Relaxed crystal structures

Bi2WO6 (C2/m), relaxed in r2SCAN+rVV10:
{"group": "C2/m", "cell": {"a": 16.082, "b": 3.808, "c": 8.208, "beta": 101.92}, "sites": [["Bi", "4i", 0.166, 0, 0.0696], ["Bi", "4i", 0.1799, 0, 0.6055], ["W", "4i", 0.4963, 0, 0.2958], ["O", "4i", 0.0065, 0, 0.6855], ["O", "4i", 0.2311, 0, 0.3637], ["O", "4i", 0.2533, 0, 0.8822], ["O", "4i", 0.3897, 0, 0.164], ["O", "4i", 0.4217, 0, 0.4912], ["O", "4i", 0.4298, 0, 0.8371]]}

Sr2BiScO6 (P21/c), relaxed in r2SCAN+rVV10:
{"group": "P2_1/n", "cell": {"a": 5.772, "b": 5.81, "c": 8.172, "beta": 89.96}, "sites": [["Sr", "4e", 0.0074, 0.533, 0.2502], ["Bi", "2a", 0, 0, 0], ["Sc", "2d", 0, 0, 0.5], ["O", "4e", 0.9246, 0.9817, 0.2501], ["O", "4e", 0.2131, 0.2862, 0.0398], ["O", "4e", 0.2862, 0.7856, 0.0399]]}

Sr2BiInO6 (P21/c), relaxed in r2SCAN+rVV10:
{"group": "P2_1/n", "cell": {"a": 5.806, "b": 5.893, "c": 8.239, "beta": 89.95}, "sites": [["Sr", "4e", 0.0098, 0.5425, 0.2506], ["Bi", "2a", 0, 0, 0], ["In", "2d", 0, 0, 0.5], ["O", "4e", 0.9135, 0.9725, 0.2469], ["O", "4e", 0.202, 0.289, 0.0465], ["O", "4e", 0.2907, 0.7957, 0.0445]]}

K2NaBiO4 (P2/c), relaxed in r2SCAN+rVV10:
{"group": "P2/c", "cell": {"a": 6.472, "b": 6.826, "c": 5.79, "beta": 108.36}, "sites": [["Bi", "2e", 0, 0.1333, 0.25], ["Na", "2e", 0, 0.6164, 0.25], ["K", "2f", 0.5, 0.8795, 0.25], ["K", "2f", 0.5, 0.398, 0.25], ["O", "4g", 0.1824, 0.1044, -0.0101], ["O", "4g", 0.2063, 0.3406, 0.4582]]}

KNa2BiO4 (P2/c), relaxed in r2SCAN+rVV10:
{"group": "P2/c", "cell": {"a": 6.183, "b": 6.858, "c": 5.697, "beta": 112.07}, "sites": [["Bi", "2e", 0, 0.13, 0.25], ["Na", "2e", 0, 0.6172, 0.25], ["Na", "2f", 0.5, 0.8771, 0.25], ["K", "2f", 0.5, 0.3911, 0.25], ["O", "4g", 0.2034, 0.0971, 0.007], ["O", "4g", 0.2161, 0.3345, 0.4843]]}

KNaLiBiO4 (P2/c), relaxed in r2SCAN+rVV10:
{"group": "P2/c", "cell": {"a": 6.013, "b": 6.738, "c": 5.476, "beta": 109.41}, "sites": [["Bi", "2e", 0, 0.1369, 0.25], ["Li", "2e", 0, 0.5891, 0.25], ["Na", "2f", 0.5, 0.8656, 0.25], ["K", "2f", 0.5, 0.3869, 0.25], ["O", "4g", 0.2133, 0.0923, 0.0034], ["O", "4g", 0.1958, 0.352, 0.4938]]}

Na3SrBiO5 (C2/m), relaxed in r2SCAN+rVV10:
{"group": "C2/m", "cell": {"a": 5.937, "b": 16.673, "c": 5.925, "beta": 111.59}, "sites": [["Bi", "4g", 0, 0.1008, 0], ["Na", "4g", 0, 0.3051, 0], ["Na", "2b", 0, 0.5, 0], ["Sr", "4h", 0, 0.2048, 0.5], ["Na", "4h", 0, 0.4104, 0.5], ["Na", "2c", 0, 0, 0.5], ["O", "4i", 0.2181, 0, 0.2187], ["O", "8j", 0.2394, 0.1866, 0.2381], ["O", "8j", 0.7889, 0.0999, 0.2135]]}

Na3CaBiO5 (C2/m), relaxed in r2SCAN+rVV10:
{"group": "C2/m", "cell": {"a": 5.846, "b": 16.306, "c": 5.751, "beta": 110.88}, "sites": [["Bi", "4g", 0, 0.1036, 0], ["Na", "4g", 0, 0.3026, 0], ["Na", "2b", 0, 0.5, 0], ["Ca", "4h", 0, 0.2053, 0.5], ["Na", "4h", 0, 0.4078, 0.5], ["Na", "2c", 0, 0, 0.5], ["O", "4i", 0.2195, 0, 0.2178], ["O", "8j", 0.2362, 0.1913, 0.2499], ["O", "8j", 0.7882, 0.1036, 0.2226]]}

Na6SrCaBi2O10 (C2), relaxed in r2SCAN+rVV10:
{"group": "C2", "cell": {"a": 5.896, "b": 16.498, "c": 5.836, "beta": 111.2}, "sites": [["Bi", "2a", 0, 0.1015, 0], ["Bi", "2a", 0, 0.8974, 0], ["Na", "2a", 0, 0.3029, 0], ["Na", "2a", 0, 0.6957, 0], ["Na", "2a", 0, 0.498, 0], ["Sr", "2b", 0, 0.2061, 0.5], ["Ca", "2b", 0, 0.797, 0.5], ["Na", "2b", 0, 0.4091, 0.5], ["Na", "2b", 0, 0.591, 0.5], ["Na", "2b", 0, -0.002, 0.5], ["O", "4c", 0.2185, -0.0009, 0.2184], ["O", "4c", 0.2436, 0.1894, 0.2399], ["O", "4c", 0.231, 0.8117, 0.2475], ["O", "4c", 0.7873, 0.0988, 0.215], ["O", "4c", 0.789, 0.8956, 0.2208]]}

KNa2BiO4 (C2/m), relaxed in r2SCAN+rVV10:
{"group": "C2/m", "cell": {"a": 11.647, "b": 13.484, "c": 6.158, "beta": 109}, "sites": [["Bi", "4g", 0, 0.1304, 0], ["Bi", "4i", 0.266, 0, 0.0319], ["Na", "4g", 0, 0.3751, 0], ["Na", "4e", 0.25, 0.25, 0], ["Na", "2c", 0, 0, 0.5], ["Na", "2d", 0, 0.5, 0.5], ["Na", "4h", 0, 0.2724, 0.5], ["K", "8j", 0.2523, 0.1332, 0.5346], ["O", "4i", 0.1066, 0, 0.2022], ["O", "8j", 0.8717, 0.1086, 0.1769], ["O", "8j", 0.0963, 0.2336, 0.2267], ["O", "8j", 0.363, 0.1132, 0.2355], ["O", "4i", 0.6378, 0, 0.1891]]}
